Relaxed structures from a DFT study of Co on S's site in free-standing monolayer 2H-WS2

They can include metastable forms and reference structures, such as a clean host or a free molecule. Learned potentials proposed many of the starting structures, and made any amorphous part.

A slab (CoS71W36, charge -1), relaxed in r2SCAN+rVV10:
108
Lattice="19.0199 0 0 -9.5099 16.4717 0 0 0 19" pbc="T T F"
S 0 1.83 7.879
S 3.192 1.827 7.92
S 15.828 1.828 7.92
S -1.594 4.595 7.92
S 1.595 4.595 7.92
S -7.912 15.538 7.92
S 7.913 15.538 7.92
S 6.347 1.83 7.979
S 9.51 1.83 7.993
S 12.673 1.83 7.979
S 4.76 4.578 7.975
S 7.927 4.575 7.994
S 11.093 4.575 7.994
S 14.26 4.578 7.975
S -3.174 7.326 7.979
S 0 7.335 7.966
S 3.174 7.326 7.979
S 6.341 7.322 7.994
S 9.51 7.32 7.999
S 12.679 7.322 7.994
S -4.755 10.065 7.993
S -1.586 10.07 7.987
S 1.586 10.07 7.987
S 4.755 10.065 7.993
S 7.924 10.064 7.994
S 11.096 10.064 7.994
S -6.337 12.804 7.979
S -3.166 12.808 7.987
S 0 12.811 7.99
S 3.167 12.808 7.987
S 6.337 12.804 7.979
S 9.51 12.805 7.975
S -4.742 15.549 7.966
S 4.743 15.549 7.966
S -1.581 15.554 7.987
S 1.581 15.554 7.987
W 0 0.02 9.454
W 3.163 0.003 9.502
W 6.338 0 9.54
W 12.682 0 9.54
W 15.857 0.003 9.502
W -1.567 2.735 9.454
W 1.568 2.735 9.453
W 4.746 2.74 9.524
W 14.274 2.74 9.524
W -3.162 5.484 9.524
W 0 5.482 9.502
W 3.162 5.484 9.524
W -1.584 8.234 9.54
W 1.584 8.234 9.54
W -7.926 13.736 9.524
W -4.756 13.727 9.54
W 4.756 13.727 9.54
W 7.926 13.736 9.524
W 7.922 2.742 9.553
W 11.099 2.742 9.553
W 6.337 5.488 9.55
W 9.51 5.488 9.559
W 12.683 5.488 9.55
W -4.751 8.233 9.553
W 4.751 8.233 9.553
W 7.924 8.236 9.559
W 11.096 8.236 9.559
W -6.34 10.985 9.553
W -3.168 10.981 9.552
W 0 10.98 9.551
W 3.169 10.981 9.552
W 6.34 10.985 9.553
W 9.51 10.984 9.55
W -1.585 13.726 9.551
W 1.586 13.726 9.551
W 0 16.469 9.552
Co 0 1.831 11.046
S 3.102 1.828 11.059
S 6.32 1.829 11.103
S 9.51 1.828 11.115
S 12.701 1.829 11.103
S 15.918 1.827 11.059
S -1.549 4.517 11.059
S 1.549 4.517 11.059
S 4.737 4.564 11.095
S 7.919 4.571 11.117
S 11.101 4.571 11.117
S 14.283 4.564 11.095
S -3.159 7.303 11.103
S 0 7.298 11.088
S 3.159 7.303 11.103
S 6.334 7.316 11.116
S 9.51 7.32 11.121
S 12.686 7.317 11.117
S -4.753 10.066 11.115
S -1.584 10.059 11.111
S 1.584 10.059 11.111
S 4.754 10.066 11.115
S 7.925 10.072 11.117
S 11.095 10.072 11.117
S -6.349 12.829 11.103
S -3.175 12.815 11.111
S 0 12.811 11.113
S 3.175 12.815 11.111
S 6.349 12.829 11.103
S 9.51 12.831 11.095
S -7.957 15.617 11.059
S -4.774 15.567 11.088
S -1.591 15.558 11.111
S 1.591 15.558 11.111
S 4.774 15.567 11.088
S 7.957 15.616 11.059

A slab (CoS71W36, charge -1, net moment 4 μB), relaxed in r2SCAN+rVV10:
108
Lattice="19.0199 0 0 -9.5099 16.4717 0 0 0 19" pbc="T T F"
S 0.001 1.829 7.811
S 3.198 1.821 7.845
S 15.825 1.821 7.847
S -1.59 4.604 7.845
S 1.591 4.609 7.842
S -7.902 15.535 7.844
S 7.898 15.534 7.842
S 6.347 1.832 7.908
S 9.51 1.832 7.922
S 12.675 1.832 7.909
S 4.761 4.577 7.904
S 7.928 4.575 7.924
S 11.094 4.576 7.925
S 14.261 4.577 7.907
S -3.175 7.325 7.907
S -0.001 7.339 7.891
S 3.175 7.328 7.904
S 6.343 7.321 7.922
S 9.511 7.319 7.929
S 12.679 7.321 7.924
S -4.756 10.065 7.921
S -1.587 10.072 7.912
S 1.586 10.072 7.911
S 4.756 10.065 7.918
S 7.925 10.063 7.922
S 11.096 10.062 7.923
S -6.338 12.804 7.907
S -3.166 12.808 7.912
S -0.001 12.812 7.915
S 3.165 12.808 7.911
S 6.336 12.802 7.904
S 9.511 12.804 7.903
S -4.739 15.548 7.891
S 4.739 15.549 7.891
S -1.58 15.556 7.913
S 1.579 15.556 7.913
W 3.164 0.003 9.424
W 15.856 0.001 9.424
W -1.582 2.746 9.363
W 1.585 2.749 9.358
W 0.001 5.484 9.424
W 3.159 5.487 9.449
W 7.923 13.737 9.448
W 9.507 16.468 9.357
W 6.339 -0.001 9.467
W 9.51 -0.001 9.48
W 12.68 -0.001 9.467
W 4.742 2.738 9.452
W 7.921 2.743 9.483
W 11.099 2.743 9.483
W 14.279 2.737 9.454
W -3.156 5.484 9.453
W 6.336 5.488 9.479
W 9.511 5.489 9.49
W 12.685 5.487 9.481
W -4.751 8.233 9.482
W -1.584 8.237 9.466
W 1.585 8.237 9.464
W 4.752 8.234 9.479
W 7.924 8.236 9.488
W 11.097 8.236 9.489
W -6.34 10.985 9.482
W -3.169 10.982 9.479
W 0 10.982 9.476
W 3.169 10.982 9.477
W 6.34 10.984 9.479
W 9.51 10.985 9.478
W -7.925 13.74 9.451
W -4.755 13.727 9.466
W -1.585 13.727 9.477
W 1.585 13.726 9.476
W 4.754 13.726 9.464
S 3.094 1.824 10.987
S 6.317 1.827 11.031
S 9.51 1.828 11.044
S 12.703 1.826 11.032
S 15.925 1.823 10.989
S -1.544 4.518 10.989
S 1.549 4.523 10.984
S 4.733 4.564 11.02
S 7.918 4.572 11.046
S 11.103 4.571 11.047
S 14.288 4.562 11.023
S -3.156 7.304 11.03
S 0.001 7.3 11.01
S 3.157 7.305 11.028
S 6.333 7.317 11.045
S 12.688 7.316 11.047
S -4.753 10.067 11.043
S -1.583 10.061 11.037
S 1.584 10.061 11.036
S 4.753 10.067 11.041
S 7.925 10.074 11.044
S 11.094 10.074 11.045
S -6.349 12.831 11.03
S -3.174 12.816 11.037
S 0 12.811 11.039
S 3.174 12.815 11.036
S 6.347 12.829 11.028
S 9.509 12.835 11.019
S -7.957 15.623 10.985
S -4.774 15.567 11.011
S -1.591 15.558 11.038
S 1.591 15.557 11.038
S 4.774 15.566 11.011
S 7.953 15.613 10.984
S 9.51 7.321 11.051
Co 0.026 1.807 11.189

A slab (CoS71W36, charge -1, net moment 2 μB), relaxed in HSE06:
108
Lattice="18.9535 0 0 -9.4768 16.4142 0 0 0 19" pbc="T T F"
S 0 1.841 7.829
S 3.223 1.808 7.821
S 15.731 1.808 7.822
S 6.341 1.821 7.888
S 9.477 1.822 7.901
S 12.613 1.821 7.888
S -1.588 4.575 7.854
S 1.587 4.575 7.854
S 4.751 4.569 7.892
S 7.903 4.566 7.908
S 11.05 4.566 7.908
S 14.202 4.569 7.892
S -3.164 7.297 7.907
S 0 7.286 7.907
S 3.164 7.297 7.907
S 6.323 7.306 7.918
S 9.477 7.308 7.922
S 12.631 7.306 7.918
S -4.743 10.033 7.921
S -1.58 10.022 7.915
S 1.58 10.022 7.915
S 4.743 10.033 7.922
S 7.901 10.044 7.926
S 11.053 10.044 7.926
S -6.326 12.773 7.913
S -3.156 12.754 7.909
S 0 12.753 7.909
S 3.156 12.755 7.909
S 6.326 12.773 7.913
S 9.477 12.784 7.919
S -7.899 15.512 7.87
S -4.716 15.487 7.879
S -1.571 15.49 7.897
S 1.571 15.49 7.897
S 4.716 15.487 7.88
S 7.9 15.512 7.871
W 1.644 2.688 9.348
W 17.31 2.689 9.349
W 3.181 0.016 9.414
W 15.773 0.016 9.415
W 0.001 0.076 9.414
W 4.752 2.728 9.432
W 14.202 2.728 9.432
W 0 5.434 9.431
W 3.159 5.459 9.442
W 15.795 5.459 9.443
W -3.149 16.41 9.446
W 3.149 16.41 9.447
W 7.902 2.734 9.459
W 11.052 2.734 9.459
W 6.322 5.473 9.464
W 9.477 5.476 9.471
W 12.632 5.473 9.464
W -4.737 8.205 9.475
W -1.579 8.194 9.467
W 1.579 8.194 9.467
W 4.737 8.205 9.475
W 7.898 8.217 9.481
W 11.056 8.217 9.481
W -3.157 10.938 9.474
W 0 10.933 9.472
W 3.157 10.938 9.474
W -6.319 10.955 9.479
W 6.319 10.955 9.479
W 9.477 10.962 9.483
W -7.9 13.71 9.463
W -4.734 13.68 9.459
W -1.577 13.672 9.463
W 1.577 13.672 9.463
W 4.735 13.68 9.459
W 7.9 13.71 9.463
W 0 16.409 9.458
S 3.142 1.813 10.981
S 6.314 1.819 11.006
S 9.477 1.819 11.017
S 12.639 1.819 11.006
S 15.812 1.813 10.982
S -1.568 4.469 10.968
S 1.568 4.468 10.967
S 4.734 4.545 11.002
S 14.219 4.546 11.002
S 7.896 4.556 11.023
S 11.057 4.556 11.023
S -3.153 7.269 11.021
S 0 7.251 11.007
S 3.153 7.269 11.021
S 6.316 7.292 11.031
S 9.477 7.298 11.035
S 12.637 7.292 11.031
S -4.738 10.032 11.033
S -1.578 10.016 11.029
S 1.578 10.016 11.029
S 4.738 10.032 11.033
S 7.897 10.045 11.039
S 11.056 10.045 11.039
S -6.322 12.795 11.024
S -3.159 12.769 11.023
S 0 12.762 11.024
S 3.159 12.768 11.024
S 6.322 12.795 11.025
S 9.477 12.805 11.028
S -4.74 15.514 10.997
S -1.58 15.501 11.015
S 1.58 15.501 11.015
S 4.741 15.514 10.998
S -7.904 15.593 10.987
S 7.905 15.593 10.987
Co 0.003 1.868 11.179

A slab (CoS71W36, charge -1), relaxed in HSE06:
108
Lattice="18.9535 0 0 -9.4768 16.4142 0 0 0 19" pbc="T T F"
S 0 1.824 7.89
S 3.184 1.818 7.917
S 15.77 1.818 7.918
S -1.587 4.584 7.917
S 1.587 4.584 7.917
S -7.88 15.484 7.917
S 7.88 15.484 7.917
S 6.325 1.824 7.977
S 9.477 1.824 7.991
S 12.628 1.824 7.977
S 4.744 4.562 7.974
S 7.899 4.56 7.992
S 11.054 4.56 7.992
S 14.21 4.562 7.974
S -3.163 7.301 7.977
S 0 7.31 7.966
S 3.163 7.301 7.977
S 6.319 7.297 7.992
S 9.477 7.295 7.997
S 12.635 7.297 7.992
S -4.738 10.031 7.991
S -1.58 10.036 7.986
S 1.58 10.036 7.986
S 4.739 10.031 7.991
S 7.897 10.029 7.992
S 11.057 10.029 7.992
S -6.314 12.76 7.977
S -3.155 12.763 7.986
S 0 12.766 7.989
S 3.155 12.763 7.986
S 6.315 12.76 7.978
S 9.477 12.761 7.974
S -4.725 15.494 7.965
S -1.575 15.5 7.986
S 1.575 15.5 7.986
S 4.725 15.495 7.966
W 0 0.009 9.442
W -1.571 2.731 9.442
W 1.572 2.731 9.441
W 3.151 0.004 9.493
W 6.317 0 9.534
W 9.477 -0.001 9.547
W 12.637 0 9.535
W 15.803 0.005 9.494
W 4.729 2.731 9.518
W 7.894 2.734 9.547
W 11.06 2.734 9.547
W 14.225 2.731 9.518
W -3.15 5.465 9.518
W 0 5.462 9.493
W 3.15 5.465 9.518
W 6.315 5.469 9.544
W 12.639 5.469 9.544
W -4.735 8.205 9.547
W -1.579 8.206 9.534
W 1.579 8.206 9.534
W 4.735 8.205 9.547
W -6.318 10.946 9.547
W -3.158 10.943 9.547
W 0 10.942 9.546
W 3.158 10.943 9.547
W 6.318 10.946 9.547
W 9.477 10.946 9.544
W -7.898 13.689 9.518
W -4.739 13.679 9.534
W -1.58 13.679 9.546
W 1.58 13.679 9.546
W 4.739 13.679 9.535
W 7.898 13.689 9.518
W 9.477 5.47 9.552
W 7.896 8.208 9.552
W 11.058 8.208 9.552
S 3.091 1.822 11.047
S 15.862 1.822 11.047
S -1.544 4.502 11.047
S 1.544 4.501 11.047
S -7.929 15.562 11.047
S 7.93 15.562 11.047
Co 0.001 1.824 11.09
S 6.297 1.823 11.092
S 9.477 1.823 11.104
S 12.656 1.823 11.092
S 4.72 4.549 11.084
S 14.233 4.549 11.084
S 7.891 4.556 11.106
S 11.063 4.556 11.106
S -3.148 7.277 11.092
S 0 7.271 11.076
S 3.148 7.277 11.092
S 6.312 7.291 11.106
S 9.477 7.295 11.11
S 12.642 7.291 11.106
S -4.737 10.031 11.104
S -1.578 10.024 11.101
S 1.578 10.024 11.101
S 4.738 10.031 11.104
S 7.898 10.038 11.106
S 11.056 10.038 11.106
S -6.328 12.785 11.092
S -3.164 12.771 11.101
S 0 12.766 11.104
S 3.164 12.771 11.101
S 6.328 12.785 11.092
S 9.477 12.787 11.084
S -4.759 15.514 11.076
S -1.586 15.505 11.101
S 1.586 15.505 11.101
S 4.759 15.514 11.076

A slab (CoS71W36, charge -1, net moment 4 μB), relaxed in HSE06:
108
Lattice="18.9535 0 0 -9.4768 16.4142 0 0 0 19" pbc="T T F"
S 0 1.822 7.79
S 3.186 1.815 7.817
S 15.77 1.815 7.819
S -1.585 4.588 7.816
S 1.585 4.593 7.813
S -7.874 15.481 7.816
S 7.873 15.48 7.815
S 6.324 1.826 7.877
S 9.477 1.825 7.89
S 12.631 1.825 7.877
S 4.744 4.561 7.873
S 7.9 4.559 7.891
S 11.055 4.559 7.892
S 14.211 4.561 7.874
S -3.163 7.301 7.874
S 0 7.312 7.861
S 3.164 7.303 7.872
S 6.32 7.295 7.889
S 9.478 7.293 7.895
S 12.635 7.295 7.89
S -4.739 10.03 7.887
S -1.581 10.037 7.879
S 1.58 10.037 7.878
S 4.739 10.03 7.885
S 7.898 10.027 7.888
S 11.057 10.027 7.889
S -6.315 12.759 7.874
S -3.155 12.764 7.88
S 0 12.768 7.883
S 3.155 12.764 7.879
S 6.314 12.758 7.873
S 9.478 12.759 7.871
S -4.725 15.495 7.863
S -1.575 15.502 7.882
S 1.574 15.502 7.881
S 4.725 15.496 7.863
W -1.579 2.74 9.332
W 1.583 2.742 9.327
W 9.475 16.407 9.327
W 3.151 0.004 9.392
W 6.317 0 9.432
W 9.477 -0.001 9.443
W 12.636 -0.001 9.431
W 15.803 0.002 9.392
W 4.726 2.729 9.418
W 7.894 2.734 9.446
W 11.06 2.734 9.446
W 14.228 2.729 9.419
W -3.148 5.467 9.416
W 0 5.465 9.39
W 3.15 5.469 9.414
W 6.315 5.469 9.442
W 12.64 5.469 9.443
W -4.735 8.205 9.444
W -1.579 8.208 9.429
W 1.579 8.209 9.428
W 4.736 8.206 9.442
W 7.897 8.207 9.449
W -6.318 10.945 9.444
W -3.158 10.944 9.441
W 0 10.944 9.438
W 3.158 10.944 9.44
W 6.318 10.945 9.442
W 9.477 10.945 9.441
W -7.897 13.688 9.416
W -4.738 13.679 9.43
W -1.58 13.679 9.44
W 1.58 13.679 9.44
W 4.738 13.678 9.429
W 7.896 13.687 9.414
W 9.477 5.469 9.451
W 11.058 8.207 9.45
S -1.544 4.51 10.95
S 1.548 4.513 10.946
S -7.926 15.558 10.948
S 7.924 15.552 10.947
S 3.089 1.82 10.951
S 6.297 1.822 10.991
S 9.477 1.822 11.003
S 12.657 1.821 10.991
S 15.864 1.818 10.952
S 14.236 4.549 10.982
S 4.718 4.55 10.98
S 7.891 4.557 11.004
S 11.063 4.556 11.005
S -3.146 7.28 10.989
S 0.001 7.276 10.969
S 3.148 7.281 10.987
S 6.311 7.292 11.002
S 9.477 7.295 11.008
S 12.643 7.291 11.004
S -4.736 10.032 11
S -1.577 10.026 10.995
S 1.578 10.026 10.994
S 4.737 10.032 10.999
S 7.897 10.037 11.002
S 11.056 10.037 11.003
S -6.326 12.784 10.989
S -3.163 12.77 10.996
S 0 12.767 10.997
S 3.163 12.77 10.995
S 6.325 12.782 10.987
S 9.476 12.786 10.979
S -4.758 15.513 10.972
S -1.585 15.504 10.997
S 1.585 15.503 10.997
S 4.757 15.512 10.972
Co 0.021 1.803 11.21

A slab (CoS71W36, charge -1, net moment 2 μB), relaxed in HSE06:
108
Lattice="18.9535 0 0 -9.4768 16.4142 0 0 0 19" pbc="T T F"
S -0.013 1.816 7.826
S 15.776 1.822 7.849
S -1.598 4.625 7.82
S -7.851 15.455 7.824
S 3.154 1.82 7.872
S 6.309 1.827 7.916
S 9.471 1.826 7.922
S 12.629 1.827 7.904
S 1.573 4.551 7.874
S 4.724 4.551 7.923
S 7.883 4.556 7.929
S 11.043 4.559 7.918
S 14.199 4.568 7.89
S -3.168 7.318 7.889
S 0.003 7.322 7.883
S 3.158 7.283 7.918
S 6.308 7.285 7.93
S 9.465 7.289 7.925
S 12.626 7.298 7.909
S -4.736 10.033 7.904
S -1.572 10.044 7.901
S 1.589 10.038 7.913
S 4.739 10.024 7.925
S 7.89 10.021 7.921
S 11.053 10.023 7.911
S -6.304 12.748 7.891
S -3.143 12.764 7.9
S 0.013 12.772 7.912
S 3.167 12.769 7.917
S 6.32 12.761 7.908
S 9.476 12.751 7.895
S -4.711 15.489 7.882
S -1.567 15.505 7.911
S 1.586 15.506 7.916
S 4.747 15.506 7.905
S 7.892 15.49 7.855
W -1.574 2.814 9.343
W 15.827 0.02 9.428
W 1.518 2.69 9.415
W 14.225 2.742 9.439
W -3.16 5.487 9.431
W -0.026 5.481 9.416
W -1.581 8.217 9.449
W -7.883 13.672 9.435
W -4.729 13.672 9.45
W 7.91 13.687 9.444
W -9.398 16.386 9.351
W -6.318 16.386 9.417
W 9.483 0 9.475
W 12.648 0.006 9.466
W 4.711 2.721 9.467
W 7.887 2.731 9.482
W 11.058 2.735 9.474
W 3.133 5.451 9.468
W 6.301 5.461 9.487
W 9.468 5.467 9.482
W 12.632 5.474 9.463
W -4.74 8.211 9.461
W 1.576 8.208 9.464
W 4.729 8.199 9.484
W 7.889 8.202 9.484
W 11.052 8.205 9.473
W -6.314 10.94 9.462
W -3.154 10.945 9.461
W 0.005 10.947 9.467
W 3.163 10.946 9.478
W 6.319 10.945 9.478
W 9.478 10.939 9.466
W -1.572 13.679 9.466
W 1.589 13.683 9.474
W 4.751 13.686 9.468
W -3.157 16.409 9.462
S 3.08 1.783 10.991
S 6.294 1.813 11.028
S 9.478 1.822 11.034
S 12.662 1.831 11.019
S 15.878 1.861 10.963
S -1.564 4.546 10.98
S 1.504 4.502 10.988
S 4.706 4.539 11.033
S 7.886 4.552 11.041
S 11.061 4.559 11.031
S 14.229 4.562 11
S -3.154 7.293 11.007
S -0.01 7.285 11
S 3.137 7.276 11.029
S 6.306 7.288 11.043
S 9.475 7.293 11.037
S 12.64 7.295 11.024
S -4.734 10.033 11.02
S -1.577 10.03 11.018
S 1.578 10.029 11.028
S 4.738 10.031 11.037
S 7.9 10.035 11.034
S 11.059 10.034 11.025
S -6.315 12.772 11.009
S -3.157 12.768 11.018
S 0.005 12.769 11.027
S 3.172 12.776 11.031
S 6.338 12.787 11.022
S 9.487 12.778 11.005
S -7.894 15.525 10.985
S -4.748 15.497 11.001
S -1.579 15.501 11.026
S 1.595 15.509 11.03
S 4.778 15.526 11.006
S 7.971 15.561 10.966
Co -0.035 1.808 11.18

A slab (CoS71W36, charge -2, net moment 3 μB), relaxed in r2SCAN+rVV10:
108
Lattice="19.0199 0 0 -9.5099 16.4717 0 0 0 19" pbc="T T F"
S 0 1.839 7.898
S 3.222 1.811 7.887
S 15.801 1.812 7.89
S -1.591 4.605 7.905
S 1.59 4.605 7.903
S -7.902 15.548 7.913
S -4.731 15.542 7.941
S 4.732 15.542 7.942
S 7.901 15.546 7.912
S 6.358 1.827 7.953
S 9.511 1.828 7.968
S 12.664 1.827 7.954
S 4.764 4.582 7.954
S 7.929 4.578 7.971
S 11.092 4.578 7.972
S 14.257 4.582 7.955
S -3.173 7.329 7.962
S 0 7.328 7.955
S 3.174 7.329 7.961
S 6.343 7.327 7.976
S 9.51 7.327 7.981
S 12.678 7.327 7.976
S -4.756 10.068 7.977
S -1.585 10.066 7.971
S 1.585 10.066 7.97
S 4.756 10.067 7.976
S 7.926 10.071 7.98
S 11.095 10.071 7.98
S -6.338 12.81 7.965
S -3.163 12.802 7.968
S 0 12.804 7.97
S 3.163 12.802 7.968
S 6.338 12.809 7.965
S 9.51 12.817 7.967
S -1.576 15.548 7.962
S 1.577 15.548 7.962
W -0.002 0.013 9.448
W 1.639 2.737 9.419
W 17.385 2.738 9.423
W 3.187 0.006 9.48
W 15.835 0.004 9.481
W 4.758 2.733 9.498
W 7.927 2.743 9.528
W 11.094 2.743 9.528
W 14.263 2.734 9.5
W -3.161 5.489 9.504
W 0 5.473 9.488
W 3.161 5.489 9.502
W 6.339 5.49 9.527
W 9.51 5.492 9.537
W 12.681 5.49 9.527
W -4.752 8.236 9.536
W -1.584 8.233 9.525
W 1.584 8.233 9.525
W 4.752 8.236 9.535
W 7.925 8.241 9.542
W 11.096 8.241 9.542
W -6.338 10.988 9.538
W -3.167 10.979 9.535
W 0 10.977 9.534
W 3.167 10.979 9.535
W 6.338 10.987 9.538
W 9.51 10.993 9.536
W -7.919 13.749 9.512
W -4.748 13.726 9.521
W -1.582 13.722 9.53
W 1.583 13.722 9.53
W 4.748 13.726 9.521
W 7.919 13.748 9.512
W -3.162 16.465 9.515
W 0 16.467 9.528
W 3.163 16.465 9.516
S 3.132 1.823 11.047
S 15.889 1.823 11.048
S -1.562 4.507 11.043
S 1.563 4.506 11.041
S -7.943 15.631 11.047
S 7.943 15.628 11.048
Co 0.007 1.847 11.113
S 6.33 1.825 11.078
S 9.51 1.826 11.09
S 12.691 1.825 11.078
S 4.74 4.563 11.066
S 7.92 4.572 11.092
S 11.1 4.572 11.093
S 14.281 4.563 11.067
S -3.159 7.303 11.086
S 0 7.291 11.07
S 3.16 7.303 11.085
S 6.335 7.316 11.096
S 9.51 7.322 11.102
S 12.685 7.317 11.096
S -4.753 10.068 11.098
S -1.583 10.057 11.095
S 1.583 10.057 11.095
S 4.753 10.067 11.098
S 7.926 10.077 11.1
S 11.094 10.078 11.1
S -6.344 12.834 11.087
S -3.17 12.813 11.092
S 0 12.808 11.094
S 3.171 12.813 11.092
S 6.344 12.833 11.087
S 9.51 12.846 11.078
S -4.761 15.565 11.066
S -1.587 15.556 11.088
S 1.587 15.555 11.088
S 4.761 15.565 11.067

A slab (CoS71W36, charge -2, net moment 1 μB), relaxed in r2SCAN+rVV10:
108
Lattice="19.0199 0 0 -9.5099 16.4717 0 0 0 19" pbc="T T F"
S -0.005 1.836 7.894
S 3.237 1.816 7.889
S 15.812 1.818 7.904
S -1.603 4.608 7.911
S 1.583 4.584 7.921
S -4.729 15.541 7.947
S 7.906 15.54 7.918
S -7.913 15.561 7.929
S 6.367 1.825 7.959
S 9.516 1.827 7.975
S 12.667 1.826 7.962
S 4.765 4.58 7.961
S 7.931 4.578 7.98
S 11.091 4.578 7.98
S 14.253 4.581 7.962
S -3.179 7.332 7.97
S -0.001 7.33 7.957
S 3.172 7.318 7.971
S 6.343 7.327 7.985
S 9.51 7.328 7.99
S 12.675 7.329 7.985
S -4.759 10.072 7.986
S -1.586 10.067 7.978
S 1.585 10.065 7.979
S 4.754 10.063 7.985
S 7.926 10.072 7.99
S 11.093 10.074 7.991
S -6.342 12.817 7.976
S -3.165 12.804 7.976
S 0.001 12.804 7.978
S 3.166 12.803 7.976
S 6.334 12.806 7.973
S 9.51 12.819 7.977
S -1.573 15.547 7.97
S 1.58 15.547 7.971
S 4.736 15.543 7.951
W 1.64 2.69 9.43
W 17.409 2.751 9.438
W 3.202 0.018 9.49
W 18.989 0.029 9.476
W 4.77 2.731 9.503
W 7.933 2.741 9.536
W 11.097 2.741 9.537
W 14.263 2.733 9.506
W -3.168 5.489 9.512
W -0.018 5.484 9.495
W 3.159 5.474 9.511
W 6.341 5.49 9.535
W 9.51 5.492 9.546
W 12.679 5.491 9.536
W -4.755 8.239 9.544
W -1.582 8.234 9.531
W 1.582 8.229 9.531
W 4.75 8.23 9.543
W -6.341 10.994 9.547
W -3.168 10.982 9.543
W 0 10.976 9.541
W 3.167 10.979 9.543
W 6.336 10.985 9.547
W 9.509 10.996 9.547
W -4.749 13.729 9.53
W -1.582 13.722 9.538
W 1.585 13.721 9.538
W 4.749 13.726 9.531
W 7.917 13.74 9.522
W -7.926 13.753 9.524
W -3.159 16.465 9.523
W 0.004 16.467 9.536
W 3.166 16.468 9.525
W 6.332 16.47 9.494
W 7.924 8.242 9.551
W 11.095 8.243 9.551
Co 0.012 1.856 11.049
S -1.568 4.518 11.049
S 1.55 4.488 11.034
S 3.145 1.821 11.058
S 6.338 1.823 11.087
S 9.515 1.825 11.099
S 12.695 1.825 11.089
S 15.902 1.826 11.051
S 4.742 4.558 11.074
S 7.921 4.571 11.101
S 11.1 4.572 11.102
S 14.276 4.56 11.077
S -3.162 7.307 11.092
S -0.002 7.294 11.08
S 3.157 7.292 11.091
S 6.335 7.316 11.105
S 9.51 7.323 11.111
S 12.683 7.318 11.105
S -4.755 10.071 11.106
S -1.584 10.057 11.102
S 1.583 10.054 11.101
S 4.75 10.062 11.106
S 7.924 10.077 11.11
S 11.094 10.08 11.11
S -6.347 12.84 11.096
S -3.17 12.814 11.101
S 0.001 12.807 11.102
S 3.171 12.812 11.101
S 6.34 12.829 11.097
S 9.509 12.845 11.092
S -7.944 15.64 11.056
S -4.756 15.565 11.079
S -1.584 15.555 11.096
S 1.59 15.554 11.096
S 4.763 15.564 11.078
S 7.935 15.617 11.066

A slab (CoS71W36, charge -2, net moment 5 μB), relaxed in r2SCAN+rVV10:
108
Lattice="19.0199 0 0 -9.5099 16.4717 0 0 0 19" pbc="T T F"
S 0.004 1.831 7.81
S 3.201 1.822 7.846
S 1.593 4.611 7.843
S 7.899 15.534 7.846
S 6.348 1.833 7.916
S 9.509 1.833 7.934
S 12.676 1.833 7.918
S 15.825 1.822 7.853
S -1.589 4.598 7.856
S 4.761 4.578 7.912
S 7.929 4.576 7.935
S 11.095 4.577 7.938
S 14.262 4.578 7.916
S -3.175 7.323 7.918
S -0.003 7.338 7.9
S 3.177 7.328 7.912
S 6.344 7.322 7.933
S 9.511 7.32 7.942
S 12.681 7.321 7.938
S -4.758 10.064 7.935
S -1.587 10.07 7.924
S 1.586 10.072 7.921
S 4.757 10.064 7.929
S 7.927 10.063 7.934
S 11.097 10.064 7.937
S -6.339 12.804 7.916
S -3.167 12.808 7.925
S -0.002 12.812 7.926
S 3.166 12.807 7.921
S 6.338 12.804 7.914
S 9.512 12.805 7.913
S -7.905 15.539 7.853
S -4.741 15.547 7.901
S 4.738 15.549 7.899
S -1.58 15.556 7.924
S 1.579 15.557 7.923
W 3.164 0.009 9.428
W 15.858 0.001 9.427
W 19.01 0.005 9.359
W -1.576 2.733 9.368
W 1.587 2.752 9.356
W 0.007 5.481 9.428
W 6.338 0.002 9.474
W 9.51 0 9.488
W 12.682 0 9.473
W 4.742 2.736 9.456
W 7.919 2.744 9.491
W 11.101 2.742 9.492
W 14.281 2.739 9.461
W -3.156 5.482 9.461
W 3.156 5.486 9.453
W 6.338 5.489 9.487
W 9.51 5.489 9.499
W 12.688 5.486 9.491
W -4.747 8.232 9.492
W -1.588 8.233 9.474
W 1.585 8.234 9.471
W 4.752 8.232 9.487
W 7.924 8.236 9.497
W 11.096 8.236 9.5
W -6.34 10.989 9.492
W -3.169 10.982 9.488
W 0 10.981 9.484
W 3.17 10.981 9.484
W 6.34 10.986 9.487
W 9.51 10.987 9.487
W -7.924 13.742 9.458
W -4.76 13.726 9.475
W -1.585 13.727 9.485
W 1.584 13.726 9.484
W 4.755 13.728 9.471
W 7.925 13.741 9.454
S 3.092 1.826 10.99
S 6.315 1.829 11.036
S 9.509 1.829 11.049
S 12.705 1.826 11.036
S 15.924 1.822 10.992
S -1.537 4.509 10.99
S 1.55 4.521 10.988
S 4.731 4.563 11.022
S 14.29 4.562 11.03
S -3.154 7.3 11.039
S 0 7.296 11.014
S 3.157 7.302 11.031
S -4.753 10.067 11.05
S -1.581 10.058 11.043
S 1.584 10.06 11.04
S 4.753 10.066 11.045
S -6.351 12.834 11.038
S -3.175 12.818 11.043
S -0.001 12.811 11.044
S 3.176 12.815 11.04
S 6.349 12.833 11.031
S 9.509 12.839 11.025
S -7.962 15.633 10.987
S -4.778 15.569 11.015
S -1.592 15.559 11.043
S 1.592 15.559 11.042
S 4.776 15.567 11.014
S 7.953 15.615 10.988
S 7.917 4.571 11.052
S 11.103 4.572 11.053
S 6.333 7.317 11.05
S 9.509 7.321 11.058
S 12.689 7.316 11.053
S 7.925 10.074 11.05
S 11.095 10.076 11.052
Co 0.043 1.818 11.19
